Relaxed crystal structures

Sr2Y4Cu2Fe2O13 (C2/c), relaxed in r2SCAN+U:
{"group": "C2/c", "cell": {"a": 22.835, "b": 5.41, "c": 10.708, "beta": 117.42}, "sites": [["Sr", "8f", 0.2497, 0.0427, 0.3659], ["Y", "8f", 0.0658, 0.0388, 0.1765], ["Y", "8f", 0.066, 0.455, 0.4538], ["Cu", "8f", 0.1462, 0.0337, 0.0129], ["Fe", "8f", 0.1558, 0.4675, 0.7891], ["O", "4e", 0, 0.2479, 0.25], ["O", "8f", 0.0002, 0.2506, 0.5278], ["O", "8f", 0.1049, 0.2587, 0.8512], ["O", "8f", 0.1406, 0.2953, 0.1382], ["O", "8f", 0.1435, 0.2087, 0.6464], ["O", "8f", 0.1443, 0.2468, 0.393], ["O", "8f", 0.2466, 0.4456, 0.8877]]}

FeSc3O6 (Ia-3), relaxed in r2SCAN+U:
{"group": "Ia-3", "cell": {"a": 9.74}, "sites": [["Fe", "8b", 0.25, 0.25, 0.25], ["Sc", "24d", 0.4621, 0, 0.25], ["O", "48e", 0.3889, 0.1577, 0.3803]]}

FeIn3O6 (Ia-3), relaxed in r2SCAN+U:
{"group": "Ia-3", "cell": {"a": 9.987}, "sites": [["Fe", "8b", 0.25, 0.25, 0.25], ["In", "24d", 0.4641, 0, 0.25], ["O", "48e", 0.3847, 0.1613, 0.38]]}

LiFe2Rh3O8 (P4332), relaxed in r2SCAN+U:
{"group": "P4_332", "cell": {"a": 8.409}, "sites": [["Li", "4b", 0.625, 0.625, 0.625], ["Rh", "12d", 0.125, 0.3693, 0.8807], ["Fe", "8c", 0.9985, 0.9985, 0.9985], ["O", "8c", 0.3855, 0.3855, 0.3855], ["O", "24e", 0.1201, 0.1234, 0.3829]]}

NaFe2Rh3O8 (P4332), relaxed in r2SCAN+U:
{"group": "P4_332", "cell": {"a": 8.515}, "sites": [["Na", "4b", 0.625, 0.625, 0.625], ["Rh", "12d", 0.125, 0.3745, 0.8755], ["Fe", "8c", 0.9985, 0.9985, 0.9985], ["O", "8c", 0.3838, 0.3838, 0.3838], ["O", "24e", 0.1132, 0.1381, 0.3853]]}

LiFe2Rh2IrO8 (P43212), relaxed in r2SCAN+U:
{"group": "P4_32_12", "cell": {"a": 8.442, "c": 8.422}, "sites": [["Li", "4a", 0.1267, 0.1267, 0], ["Ir", "4a", 0.6186, 0.6186, 0], ["Rh", "8b", 0.8763, 0.3683, 0.007], ["Fe", "8b", 0.748, 0.9977, 0.1232], ["O", "8b", 0.1361, 0.3871, 0.5108], ["O", "8b", 0.8708, 0.1228, 0.5075], ["O", "8b", 0.1343, 0.1211, 0.2489], ["O", "8b", 0.8734, 0.3823, 0.246]]}

LiFe2GaRh2O8 (P43212), relaxed in r2SCAN+U:
{"group": "P4_32_12", "cell": {"a": 8.369, "c": 8.361}, "sites": [["Li", "4a", 0.1258, 0.1258, 0], ["Ga", "4a", 0.6142, 0.6142, 0], ["Rh", "8b", 0.8727, 0.3703, 0.0041], ["Fe", "8b", 0.7473, 0.9997, 0.1216], ["O", "8b", 0.1404, 0.3838, 0.5109], ["O", "8b", 0.8697, 0.1262, 0.5142], ["O", "8b", 0.1295, 0.1167, 0.2509], ["O", "8b", 0.8722, 0.3843, 0.2459]]}

LiFe2AlRh2O8 (P43212), relaxed in r2SCAN+U:
{"group": "P4_32_12", "cell": {"a": 8.295, "c": 8.319}, "sites": [["Li", "4a", 0.1226, 0.1226, 0], ["Al", "4a", 0.6175, 0.6175, 0], ["Rh", "8b", 0.8704, 0.3708, 0.0028], ["Fe", "8b", 0.7498, -0.0004, 0.1221], ["O", "8b", 0.146, 0.381, 0.5086], ["O", "8b", 0.8708, 0.1286, 0.521], ["O", "8b", 0.1259, 0.108, 0.2511], ["O", "8b", 0.8712, 0.3844, 0.2456]]}

LiFe2Ga2RhO8 (P43212), relaxed in r2SCAN+U:
{"group": "P4_32_12", "cell": {"a": 8.324, "c": 8.317}, "sites": [["Li", "4a", 0.1245, 0.1245, 0], ["Rh", "4a", 0.622, 0.622, 0], ["Ga", "8b", 0.878, 0.3668, 0.01], ["Fe", "8b", 0.7484, 0.9962, 0.1232], ["O", "8b", 0.1337, 0.3902, 0.5121], ["O", "8b", 0.8659, 0.1236, 0.5054], ["O", "8b", 0.1403, 0.1201, 0.2515], ["O", "8b", 0.8776, 0.3853, 0.2413]]}

LiFe2CrRh2O8 (P43212), relaxed in r2SCAN+U:
{"group": "P4_32_12", "cell": {"a": 8.35, "c": 8.382}, "sites": [["Li", "4a", 0.1234, 0.1234, 0], ["Cr", "4a", 0.619, 0.619, 0], ["Rh", "8b", 0.8715, 0.371, 0.0023], ["Fe", "8b", 0.7484, 1.0011, 0.1246], ["O", "8b", 0.1385, 0.382, 0.508], ["O", "8b", 0.8701, 0.1275, 0.5138], ["O", "8b", 0.1275, 0.1141, 0.25], ["O", "8b", 0.8713, 0.3849, 0.2428]]}

LiFe2GaRh2O8 (P212121), relaxed in r2SCAN+U:
{"group": "P2_12_12_1", "cell": {"a": 8.347, "b": 8.359, "c": 8.367}, "sites": [["Li", "4a", 0.6253, 0.6257, 0.6251], ["Fe", "4a", 0.364, 0.8862, 0.1244], ["Rh", "4a", 0.1212, 0.3718, 0.8781], ["Rh", "4a", 0.8796, 0.1281, 0.3724], ["Ga", "4a", 0.9956, 1.0021, 0.9985], ["Fe", "4a", 0.2478, 0.2545, 0.251], ["O", "4a", 0.3856, 0.3827, 0.3843], ["O", "4a", 0.1202, 0.127, 0.386], ["O", "4a", 0.3776, 0.1195, 0.1262], ["O", "4a", 0.1205, 0.3862, 0.1182], ["O", "4a", 0.8687, 0.8662, 0.8676], ["O", "4a", 0.122, 0.1288, 0.8662], ["O", "4a", 0.8665, 0.1296, 0.129], ["O", "4a", 0.1276, 0.8741, 0.1239]]}
